Relaxed point defects in Ba4HfO6 (R-3c)

Each is one defect in a periodic cell, named by the atoms that it adds and removes. Nearby atoms may have rearranged, and its site needn't be the most stable one. Unless it was free, the lattice is the bulk crystal's, which may come from another functional.

Hf in place of one O atom (Ba24Hf7O35, charge +5, atomic moments summing to 0.4 μB), loosely relaxed in r2SCAN:
66
Lattice="5.1949 8.9979 0 10.3899 0 0 0 0 -12.9105" pbc="T T T"
Hf 0.059 0.076 -12.853
O 9.633 7.897 -12.179
O 9.361 4.715 -12.067
Ba 11.687 3.233 -11.939
O 12.033 6.082 -11.926
Hf 7.666 7.655 -11.904
Ba 4.426 2.039 -11.786
Ba 12.25 8.887 -11.835
O 2.14 0.519 -11.552
O 9.51 1.246 -11.551
Ba 6.631 4.798 -11.512
O 5.538 7.352 -11.526
Hf 10.333 6.106 -10.81
O 4.634 4.06 -10.229
O 8.242 6.595 -10.195
O 6.232 1.762 -9.839
O 10.917 4.602 -9.613
Ba 0.294 0.024 -9.522
Ba 8.785 2.964 -9.53
Ba 13.578 5.979 -9.458
O 11.144 7.463 -9.473
Ba 9.05 8.993 -9.087
Hf 5.288 3.118 -8.559
O 7.013 3.609 -7.72
O 14.606 7.776 -7.608
O 9.806 1.683 -7.548
Ba 10.197 5.921 -7.5
Ba 7.122 0.247 -7.413
O 4.221 4.527 -7.442
O 6.996 8.894 -7.441
O 4.609 1.67 -7.292
Ba 6.588 6.199 -7.286
Ba 1.941 2.834 -7.226
Hf 10.406 0.115 -6.306
O 11.075 7.607 -5.667
O 11.408 4.707 -5.574
O 8.64 5.84 -5.459
Ba 5.418 3.287 -5.337
Ba 13.716 6.317 -5.324
Ba 8.61 8.905 -5.311
Ba 9.021 3.086 -5.236
O 8.691 0.277 -5.125
O 5.878 7.484 -5.124
O 1.009 1.45 -5.013
Hf 10.422 6.098 -4.33
O 4.345 1.797 -3.567
Ba 6.68 0.09 -3.293
O 7.031 2.907 -3.326
Ba 12.316 3.402 -3.266
O 4.582 4.708 -3.327
O 9.452 7.531 -3.165
Ba 5.167 8.928 -3.158
Ba 7.166 5.864 -3.15
O 12.138 6.297 -3.117
O 9.779 4.533 -3.049
Hf 5.304 3.119 -2.122
Ba 3.376 0.481 -1.621
O 11.105 1.528 -1.16
Ba 8.58 2.861 -1.17
Ba 10.431 6.178 -1.144
O 3.526 3.24 -0.975
O 6.287 4.463 -0.99
Ba 3.785 5.908 -0.998
O 14.053 8.596 -0.971
O 5.943 1.48 -0.949
O 6.824 7.695 -0.854

Hf in place of one O atom (Ba24Hf7O35, charge -1, atomic moments summing to 0.6 μB), loosely relaxed in r2SCAN:
66
Lattice="5.1949 8.9979 0 10.3899 0 0 0 0 -12.9105" pbc="T T T"
Ba 11.768 2.995 -12.009
O 9.378 4.606 -11.991
O 12.106 5.753 -11.952
Hf 8.355 8.672 -11.958
Ba 4.995 2.762 -11.853
Ba 6.843 5.913 -11.853
O 9.413 1.361 -11.681
O 4.471 7.445 -11.682
Ba 12.253 8.725 -11.678
O 9.843 7.51 -11.636
Hf 10.443 5.779 -10.638
O 5.87 4.523 -9.828
Ba 0.138 0.004 -9.74
O 6.259 1.578 -9.734
O 3.52 2.775 -9.686
Ba 3.37 5.718 -9.681
Ba 8.523 3.145 -9.642
O 11.16 4.232 -9.53
O 8.781 5.922 -9.386
O 11.503 7.216 -9.416
Ba 9.217 8.809 -9.071
Hf 5.23 3.014 -8.587
O 9.761 1.6 -7.692
O 14.622 7.642 -7.732
Ba 6.697 6.003 -7.553
O 6.949 8.843 -7.6
Ba 7.141 0.224 -7.489
Ba 1.941 2.714 -7.52
Ba 10.482 5.822 -7.453
O 6.989 3.243 -7.378
O 4.203 4.461 -7.385
O 4.565 1.524 -7.202
Hf 0.018 0.015 -6.487
O 11.081 7.552 -5.585
O 8.686 5.789 -5.525
Ba 8.955 3.03 -5.363
Ba 5.295 3.195 -5.394
O 11.436 4.596 -5.433
Ba 13.707 6.277 -5.391
Ba 8.521 8.799 -5.375
O 8.622 0.215 -5.32
O 0.966 1.388 -5.181
O 5.845 7.434 -5.23
Hf 10.373 6.047 -4.266
O 4.215 1.743 -3.595
O 6.944 2.904 -3.392
O 4.504 4.702 -3.405
Ba 10.158 0.002 -3.301
Ba 12.179 3.309 -3.276
Ba 6.547 0.067 -3.247
Ba 7.035 5.835 -3.204
O 9.37 7.472 -3.168
O 12.071 6.294 -3.063
O 9.685 4.533 -2.995
Hf 5.174 3.068 -2.198
Ba 2.961 0.459 -1.744
O 5.91 7.581 -1.369
O 10.849 1.585 -1.325
O 13.66 8.819 -1.191
O 5.833 1.478 -1.08
Ba 8.445 2.815 -1.077
O 3.411 3.249 -1.077
Ba 3.624 5.971 -1.119
Ba 10.301 6.219 -1.002
O 6.148 4.375 -0.944
Hf 15.378 8.948 -0.12

Hf in place of one O atom (Ba24Hf7O35, charge -3, atomic moments summing to 0.4 μB), loosely relaxed in r2SCAN:
66
Lattice="5.1949 8.9979 0 10.3899 0 0 0 0 -12.9105" pbc="T T T"
Ba 11.823 2.92 -11.969
O 9.474 4.586 -11.996
Hf 8.291 8.503 -11.983
Ba 4.985 2.786 -11.869
O 12.153 5.73 -11.931
Ba 6.879 5.8 -11.841
O 9.485 1.34 -11.666
O 4.453 7.432 -11.698
Ba 12.212 8.83 -11.7
O 9.892 7.497 -11.62
Hf 10.485 5.768 -10.649
O 6.212 1.57 -9.671
O 3.507 2.795 -9.673
Ba 8.493 3.142 -9.702
O 5.861 4.555 -9.741
Ba 3.373 5.72 -9.684
Ba 5.279 8.951 -9.736
O 11.195 4.233 -9.512
O 8.807 5.897 -9.399
O 11.524 7.23 -9.395
Ba 9.192 8.842 -9.137
Hf 5.211 3.017 -8.576
O 9.737 1.579 -7.692
O 14.618 7.626 -7.69
Ba 6.715 6.014 -7.566
O 6.928 8.858 -7.602
Ba 7.125 0.224 -7.492
Ba 1.917 2.718 -7.521
Ba 10.481 5.839 -7.463
O 6.976 3.242 -7.358
O 4.164 4.461 -7.352
O 4.522 1.52 -7.196
Hf 10.4 0.024 -6.479
O 11.094 7.565 -5.594
O 8.691 5.807 -5.528
Ba 8.939 3.047 -5.369
Ba 5.277 3.186 -5.395
O 11.437 4.598 -5.441
Ba 13.714 6.275 -5.394
Ba 8.501 8.798 -5.371
O 8.612 0.235 -5.313
O 0.951 1.422 -5.201
O 5.845 7.455 -5.216
Hf 10.385 6.061 -4.269
O 4.196 1.738 -3.604
O 6.94 2.907 -3.424
O 4.481 4.708 -3.449
Ba 6.567 0.078 -3.252
Ba 10.17 0.056 -3.291
Ba 12.175 3.291 -3.279
Ba 7.044 5.871 -3.172
O 9.417 7.492 -3.174
O 12.094 6.306 -3.087
O 9.701 4.552 -3.015
Hf 5.168 3.084 -2.216
Ba 3.006 0.459 -1.687
O 5.854 7.575 -1.411
O 10.872 1.582 -1.292
O 13.646 8.839 -1.171
O 5.826 1.493 -1.134
O 3.404 3.262 -1.107
Ba 3.633 5.974 -1.115
Ba 8.409 2.784 -1.014
O 6.117 4.424 -1.031
Ba 10.341 6.197 -1.006
Hf 15.405 8.925 -0.102

Hf in place of one Ba atom (Ba23Hf7O36, charge +2), loosely relaxed in r2SCAN:
66
Lattice="5.1949 8.9979 0 10.3899 0 0 0 0 -12.9105" pbc="T T T"
Hf 0.002 0 -12.759
O 9.395 4.577 -11.999
O 12.122 5.848 -11.999
O 9.66 7.573 -12.001
Ba 5.196 3.002 -11.853
Ba 11.857 3.03 -11.731
Ba 7.09 6.215 -11.732
Ba 12.228 8.756 -11.734
O 1.526 0.179 -11.174
O 9.477 1.229 -11.17
O 4.59 7.589 -11.174
Hf 10.392 6 -10.752
O 6.194 1.624 -9.853
O 3.505 2.825 -9.851
O 5.893 4.551 -9.853
Ba 3.746 0.004 -9.694
Ba 8.523 3.239 -9.692
Ba 3.324 5.76 -9.689
Hf 5.196 8.994 -9.695
O 11.084 4.446 -9.534
O 8.7 6.175 -9.533
O 11.392 7.377 -9.533
Hf 5.197 3 -8.635
O 9.786 1.406 -8.209
O 14.674 7.766 -8.204
O 6.72 8.824 -8.208
Ba 7.041 0.249 -7.657
Ba 6.659 5.969 -7.653
Ba 1.893 2.788 -7.649
Ba 10.392 6 -7.534
O 4.464 1.425 -7.388
O 6.93 3.154 -7.387
O 4.201 4.421 -7.386
Hf 0.002 0 -6.626
O 0.985 1.352 -5.452
O 11.431 4.631 -5.505
O 8.686 5.783 -5.503
O 5.875 7.473 -5.451
O 11.057 7.583 -5.503
O 8.734 0.175 -5.449
Ba 5.199 2.997 -5.419
Ba 8.947 3.027 -5.404
Ba 13.692 6.233 -5.404
Ba 8.536 8.737 -5.403
Hf 10.392 5.998 -4.302
O 4.157 1.59 -3.406
O 6.938 2.8 -3.405
O 4.501 4.604 -3.407
Ba 0.002 0.005 -3.24
Ba 1.899 3.278 -3.243
Ba 7.086 5.725 -3.242
Ba 11.8 8.994 -3.24
O 9.698 4.393 -3.074
O 12.132 6.198 -3.075
O 9.349 7.401 -3.074
Hf 5.199 2.999 -2.179
Ba 3.347 0.256 -1.08
Ba 8.494 2.767 -1.078
Ba 3.751 5.975 -1.081
Ba 10.392 5.998 -1.06
O 5.864 1.418 -0.974
O 11.07 1.524 -1.019
O 3.494 3.213 -0.978
O 6.235 4.369 -0.978
O 6.179 7.649 -1.018
O 13.925 8.82 -1.017
